Relaxed point defects in HfTa3Si2 (Cmmm)

Each is one defect in a periodic cell, named by the atoms that it adds and removes. Nearby atoms may have rearranged, and its site needn't be the most stable one. Unless it was free, the lattice is the bulk crystal's, which may come from another functional.

One Hf vacancy (Hf7Si16Ta24), relaxed in r2SCAN:
47
Lattice="5.0873 8.7535 0 5.0873 -8.7535 0 -5.0873 0 -8.9003" pbc="T T T"
Ta 0 -4.355 -7.413
Ta -2.506 -0.011 -7.431
Ta 2.506 -0.011 -7.431
Ta 0 4.373 -7.442
Si 1.239 -6.616 -6.682
Si 3.825 -2.177 -6.655
Si 3.848 2.138 -6.682
Si 1.263 6.576 -6.655
Si -1.271 -2.194 -6.624
Si 1.271 -2.194 -6.624
Si -1.273 2.198 -6.626
Si 1.273 2.198 -6.626
Ta 0 0.009 -5.854
Ta 2.535 -4.392 -5.84
Ta 5.087 -0.022 -5.775
Ta 2.553 4.362 -5.84
Ta 2.544 -7.304 -4.45
Ta 5.087 -2.967 -4.469
Ta 2.544 -1.42 -4.45
Ta 2.544 1.45 -4.45
Ta 5.087 2.954 -4.488
Ta 2.544 7.334 -4.45
Ta 0 -2.967 -4.432
Ta 0 2.954 -4.412
Ta 2.553 -4.392 -3.06
Ta 0 -0.022 -3.125
Ta 2.535 4.362 -3.06
Ta 5.087 0.009 -3.047
Si 3.816 -2.194 -2.277
Si 6.359 -2.194 -2.277
Si 3.814 2.198 -2.274
Si 6.36 2.198 -2.274
Si 3.848 -6.616 -2.218
Si 1.263 -2.177 -2.245
Si 1.239 2.138 -2.218
Si 3.825 6.576 -2.245
Ta 5.087 -4.355 -1.487
Ta 2.582 -0.011 -1.469
Ta 7.593 -0.011 -1.469
Ta 5.087 4.373 -1.458
Hf 2.529 -2.966 0
Hf 7.646 -2.966 0
Hf 5.087 -1.417 0
Hf 5.087 1.434 0
Hf 2.477 2.905 0
Hf 7.698 2.905 0
Hf 5.087 7.65 0

One Ta vacancy (Hf8Si16Ta23), relaxed in r2SCAN:
47
Lattice="5.0873 8.7535 0 5.0873 -8.7535 0 -5.0873 0 -8.9003" pbc="T T T"
Hf 0 -7.335 -8.856
Hf 0 -1.405 -8.897
Ta 0 -4.349 -7.501
Ta -2.54 0.011 -7.449
Ta 2.54 0.011 -7.449
Ta 0 4.382 -7.426
Si 1.242 -6.52 -6.56
Si -1.265 -2.204 -6.629
Si 1.265 -2.204 -6.629
Si 3.809 -2.171 -6.618
Si -1.273 2.18 -6.636
Si 1.273 2.18 -6.636
Si 3.846 2.233 -6.56
Si 1.279 6.582 -6.618
Ta 2.558 -4.374 -5.836
Ta 0 -0.01 -5.844
Ta 5.087 0.012 -5.827
Ta 2.529 4.38 -5.836
Ta 2.508 -7.319 -4.45
Ta 0 -3.099 -4.45
Ta 5.087 -2.961 -4.45
Ta 2.484 -1.402 -4.45
Ta 2.579 1.435 -4.45
Ta 0 2.92 -4.45
Ta 2.603 7.351 -4.45
Ta 2.558 -4.374 -3.064
Ta 0 -0.01 -3.056
Ta 5.087 0.012 -3.073
Ta 2.529 4.38 -3.064
Si 3.815 -6.574 -2.264
Si 1.265 -2.204 -2.271
Si 3.809 -2.171 -2.282
Si 6.366 -2.171 -2.282
Si 1.273 2.18 -2.264
Si 3.846 2.233 -2.34
Si 6.329 2.233 -2.34
Si 3.823 6.55 -2.271
Ta 5.087 -4.371 -1.474
Ta 2.54 0.011 -1.451
Ta 7.635 0.011 -1.451
Ta 5.087 4.405 -1.4
Hf 2.544 -2.967 0
Hf 7.631 -2.967 0
Hf 5.087 1.419 -0.044
Hf 2.544 2.942 0
Hf 7.631 2.942 0
Hf 5.087 7.348 -0.004

One Si vacancy (Hf8Si15Ta24), relaxed in r2SCAN:
47
Lattice="5.0873 8.7535 0 5.0873 -8.7535 0 -5.0873 0 -8.9003" pbc="T T T"
Hf 0.018 -7.326 -8.866
Hf -2.543 -2.971 -8.886
Hf 2.544 -2.983 -8.886
Hf -0.001 -1.406 -8.886
Hf -2.562 2.949 -8.866
Hf 0 7.359 -8.886
Ta -0.02 -4.361 -7.426
Ta -2.523 -0.016 -7.426
Ta 2.537 -0.005 -7.431
Ta 0.006 4.381 -7.431
Si 1.272 2.188 -6.651
Si -1.272 -2.188 -6.614
Si 1.274 -2.198 -6.615
Si 3.816 -2.188 -6.601
Si -1.296 2.177 -6.649
Si 3.839 2.199 -6.649
Si 1.269 6.574 -6.615
Ta 2.5 -4.443 -5.853
Ta 5.131 0.067 -5.853
Ta 0.014 0.006 -5.838
Ta 2.529 4.371 -5.838
Ta 2.485 -7.317 -4.565
Ta 5.146 2.941 -4.565
Ta 2.534 1.424 -4.466
Ta 0.01 2.953 -4.466
Ta -0.003 -2.972 -4.436
Ta 5.09 -2.966 -4.43
Ta 2.541 -1.411 -4.43
Ta 2.546 7.348 -4.436
Ta 2.553 -4.359 -3.077
Ta 0.004 -0.011 -3.058
Ta 5.078 -0.018 -3.077
Ta 2.54 4.387 -3.058
Si 3.805 -6.582 -2.303
Si 1.27 -2.189 -2.255
Si 3.816 -2.188 -2.25
Si 6.361 -2.188 -2.255
Si 1.272 2.188 -2.257
Si 3.826 2.205 -2.303
Si 6.359 2.188 -2.318
Si 3.816 6.565 -2.254
Ta 5.082 -4.388 -1.458
Ta 2.549 0.011 -1.458
Ta 7.625 0.003 -1.458
Ta 5.094 4.374 -1.458
Hf 5.094 1.416 -0.027
Hf 7.624 2.961 -0.027
